Relaxed surfaces of Cs8Cu16PdV7Se32 (P1)

Miller indices refer to the conventional cell with roughly a = 12.6 Å, b = 12.8 Å, c = 12.6 Å, alpha = 115.6°, beta = 74.6°, gamma = 115.6°. A slab's termination, or an adsorbate's site, needn't be the most stable one. Unless it was free, the lattice is the bulk crystal's, which may come from another functional.

A (1-11) slab (16 Cs, 32 Cu, 2 Pd, 64 Se and 14 V atoms, net moment 2 μB), relaxed in r2SCAN+rVV10 with the first 48 atoms held:
128
Lattice="13.5703 0 0 5.0185 12.6087 0 0 0 33.9103" pbc="T T F"
Cu 11.574 0.357 14.015
Se 11.694 2.735 14.043
V 5.056 5.158 14.032
Cu 7.366 6.722 14.023
V 9.664 8.286 14.045
Se 7.496 9.106 14.049
Cu 11.975 9.846 14.046
V 14.266 11.405 14.049
Se 5.014 2.838 14.077
Cu 2.746 3.585 14.143
Se 2.891 5.968 14.057
Se 9.631 5.962 14.077
Se 14.243 9.087 14.095
Se 12.108 12.231 14.067
Se 5.29 12.265 14.096
Pd 14.003 2.074 14.161
Cs 12.987 5.841 15.626
Cs 8.645 12.253 15.635
Cs 8.313 2.734 15.655
Cs 4.032 9.064 15.653
Se 6.133 5.921 15.896
Se 10.733 9.049 15.91
Se 15.354 12.178 15.899
Se 1.598 2.837 16.084
Se 6.243 0.703 17.827
Se 10.876 3.895 17.833
Se 15.519 7.045 17.828
Se 6.621 10.17 17.829
Cs 13.044 0.803 18.017
Cs 4.178 3.964 18.135
Cs 8.765 7.084 18.105
Cs 13.406 10.229 18.1
Se 2.967 0.802 19.642
Se 7.589 3.95 19.647
Se 16.902 10.291 19.639
Se 9.733 0.839 19.659
Cu 7.455 1.561 19.693
V 9.767 3.154 19.685
Se 14.363 4.014 19.656
Cu 12.087 4.749 19.7
V 14.406 6.325 19.687
Se 5.424 7.144 19.661
Se 12.234 7.141 19.671
Cu 3.157 7.906 19.695
V 5.498 9.455 19.682
Se 10.105 10.274 19.679
Cu 7.83 11.022 19.697
V 10.152 12.589 19.687
Se 8.252 2.71 8.158
Se 12.9 5.857 8.158
Se 3.965 9.033 8.16
Se 8.605 12.19 8.157
Cs 1.594 2.801 8.563
Cs 6.237 5.952 8.564
Cs 10.867 9.093 8.574
Cs 15.522 12.247 8.575
Cu 4.827 0.412 10.017
V 7.171 1.975 10.016
Se 5.001 2.804 10.024
Se 11.786 2.793 10.014
Cu 9.498 3.533 10.017
V 11.826 5.116 10.017
Se 9.653 5.929 10.019
Se 2.855 5.965 10.006
Cu 14.139 6.689 10.018
V 16.457 8.288 10.017
Se 7.48 9.134 10.001
Se 14.277 9.083 10.017
Cu 5.196 9.877 10.02
V 7.528 11.455 10.018
Se 5.357 12.275 10.041
Se 12.122 12.263 9.999
Se 8.312 2.725 11.947
Se 12.953 5.867 11.945
Se 4.013 9.059 11.947
Se 8.654 12.212 11.945
Cu 8.125 0.339 12.04
Cu 6.058 3.513 12.039
Cu 10.688 6.644 12.048
Cu 3.911 6.67 12.022
Cu 8.536 9.818 12.028
Cu 1.357 0.351 12.092
Se 1.603 2.8 12.11
Cu 12.807 3.464 12.064
Se 6.185 5.907 12.112
Se 10.8 9.038 12.129
Cu 15.299 9.764 12.061
Se 15.404 12.156 12.131
Se 6.251 0.746 21.601
Se 10.882 3.936 21.604
Se 15.521 7.095 21.603
Se 6.623 10.218 21.602
Cu 3.982 1.532 21.678
Cu 10.784 1.543 21.678
Cu 8.596 4.661 21.693
Cu 15.407 4.696 21.689
Cu 6.445 7.825 21.705
Cu 13.232 7.852 21.727
Se 13.477 10.283 21.747
Cu 11.123 10.947 21.735
Cu 17.936 11.015 21.664
Se 13.052 0.79 21.76
Se 4.097 3.918 21.782
Se 8.705 7.046 21.796
V 11.931 0.022 23.693
Se 2.931 0.82 23.694
Se 9.759 0.843 23.709
Cu 0.659 1.582 23.696
V 2.966 3.145 23.706
Se 7.541 3.948 23.712
Se 14.362 3.974 23.704
Cu 5.266 4.706 23.721
V 7.567 6.268 23.715
Se 5.402 7.1 23.724
Se 12.161 7.144 23.72
Cu 9.884 7.837 23.715
Se 10.086 10.211 23.733
Se 16.908 10.31 23.694
Cu 14.632 11.059 23.784
Pd 12.412 9.548 23.87
Cs 6.338 0.741 25.177
Cs 10.945 3.98 25.183
Cs 15.543 7.172 25.176
Cs 6.692 10.252 25.182
Se 13.004 0.744 25.558
Se 4.032 3.864 25.572
Se 8.645 6.994 25.576
Se 13.561 10.334 25.79

A (1-11) slab (16 Cs, 32 Cu, 2 Pd, 64 Se and 14 V atoms, net moment 2.1 μB), relaxed in r2SCAN+rVV10 with the first 64 atoms held:
128
Lattice="13.5703 0 0 5.0185 12.6087 0 0 0 35.9618" pbc="T T F"
Cu 11.574 0.357 14.015
Se 11.694 2.735 14.043
V 5.056 5.158 14.032
Cu 7.366 6.722 14.023
V 9.664 8.286 14.045
Se 7.496 9.106 14.049
Cu 11.975 9.846 14.046
V 14.266 11.405 14.049
Se 5.014 2.838 14.077
Cu 2.746 3.585 14.143
Se 2.891 5.968 14.057
Se 9.631 5.962 14.077
Se 14.243 9.087 14.095
Se 12.108 12.231 14.067
Se 5.29 12.265 14.096
Pd 14.003 2.074 14.161
Cs 12.987 5.841 15.626
Cs 8.645 12.253 15.635
Cs 8.313 2.734 15.655
Cs 4.032 9.064 15.653
Se 6.133 5.921 15.896
Se 10.733 9.049 15.91
Se 15.354 12.178 15.899
Se 1.598 2.837 16.084
Se 6.243 0.703 17.827
Se 10.876 3.895 17.833
Se 15.519 7.045 17.828
Se 6.621 10.17 17.829
Cs 13.044 0.803 18.017
Cs 4.178 3.964 18.135
Cs 8.765 7.084 18.105
Cs 13.406 10.229 18.1
Se 2.967 0.802 19.642
Se 7.589 3.95 19.647
Se 16.902 10.291 19.639
Se 9.733 0.839 19.659
Cu 7.455 1.561 19.693
V 9.767 3.154 19.685
Se 14.363 4.014 19.656
Cu 12.087 4.749 19.7
V 14.406 6.325 19.687
Se 5.424 7.144 19.661
Se 12.234 7.141 19.671
Cu 3.157 7.906 19.695
V 5.498 9.455 19.682
Se 10.105 10.274 19.679
Cu 7.83 11.022 19.697
V 10.152 12.589 19.687
Se 6.253 0.747 21.606
Se 10.883 3.934 21.609
Se 15.522 7.097 21.608
Se 6.625 10.218 21.608
Se 13.054 0.781 21.742
Cu 3.983 1.522 21.683
Cu 10.788 1.544 21.669
Cu 8.597 4.643 21.698
Cu 15.414 4.701 21.679
Cu 6.451 7.831 21.692
Cu 13.239 7.844 21.727
Se 13.496 10.286 21.745
Cu 11.137 10.95 21.714
Cu 17.935 11.002 21.671
Se 4.1 3.911 21.764
Se 8.705 7.031 21.764
Se 8.26 2.714 8.19
Se 12.942 5.795 8.195
Se 3.971 9.039 8.191
Se 8.563 12.256 8.194
Cs 1.57 2.789 8.544
Cs 6.315 6.007 8.518
Cs 15.451 12.201 8.519
Cu 4.812 0.45 10.035
V 7.168 1.98 10.039
Se 5 2.837 10.035
Se 11.773 2.77 10.044
Cu 9.496 3.557 10.046
V 11.841 5.105 10.032
Se 9.692 5.943 10.002
Se 2.884 5.954 10.016
Cu 14.167 6.663 10.036
V 16.461 8.285 10.04
Se 14.282 9.052 10.028
Se 7.509 9.169 9.981
Cu 5.218 9.868 10.047
V 7.522 11.476 10.03
Se 12.092 12.28 10.011
Se 5.33 12.274 10.067
Cu 8.117 0.342 12.04
Se 8.317 2.732 11.974
Cu 6.064 3.522 12.047
Se 12.962 5.87 11.97
Cu 10.688 6.646 12.048
Cu 3.921 6.673 12.03
Se 4.022 9.061 11.974
Cu 8.536 9.819 12.027
Se 8.657 12.221 11.97
Cu 1.361 0.35 12.097
Cu 12.811 3.472 12.068
Se 6.187 5.91 12.118
Se 10.788 9.031 12.121
Cu 15.299 9.757 12.06
Se 15.396 12.151 12.13
Se 1.579 2.779 12.156
Cu 0.687 1.594 23.636
V 11.954 0.055 23.688
Se 2.944 0.827 23.699
Se 9.786 0.847 23.721
V 2.972 3.155 23.694
Se 7.531 3.948 23.714
Se 14.364 3.975 23.68
Cu 5.259 4.714 23.704
V 7.564 6.268 23.693
Se 5.399 7.108 23.713
Se 12.122 7.085 23.666
Cu 9.862 7.844 23.69
Se 10.089 10.203 23.699
Se 16.93 10.339 23.756
Cu 14.637 11.069 23.801
Pd 12.43 9.506 23.861
Cs 6.33 0.695 25.111
Cs 10.932 4.056 25.114
Cs 15.453 7.128 25.071
Cs 6.839 10.228 25.063
Se 13.063 0.839 25.554
Se 4.025 3.889 25.567
Se 8.643 7.003 25.559
Se 13.522 10.391 25.865
Cs 16.301 11.197 27.355
